Relaxed crystal structures

LiAt (Fm-3m), relaxed in r2SCAN:
{"group": "Fm-3m", "cell": {"a": 6.232}, "sites": [["Li", "4b", 0.5, 0.5, 0.5], ["At", "4a", 0, 0, 0]]}

NaLi7I8 (Fm-3m), relaxed in r2SCAN:
{"group": "Fm-3m", "cell": {"a": 12.164}, "sites": [["Na", "4a", 0, 0, 0], ["Li", "4b", 0.5, 0.5, 0.5], ["Li", "24d", 0, 0.25, 0.25], ["I", "8c", 0.25, 0.25, 0.25], ["I", "24e", 0.2557, 0, 0]]}

Li6BeI8 (Fm-3m), relaxed in r2SCAN:
{"group": "Fm-3m", "cell": {"a": 11.906}, "sites": [["Be", "4a", 0, 0, 0], ["Li", "24d", 0, 0.25, 0.25], ["I", "8c", 0.25, 0.25, 0.25], ["I", "24e", 0.2319, 0, 0]]}
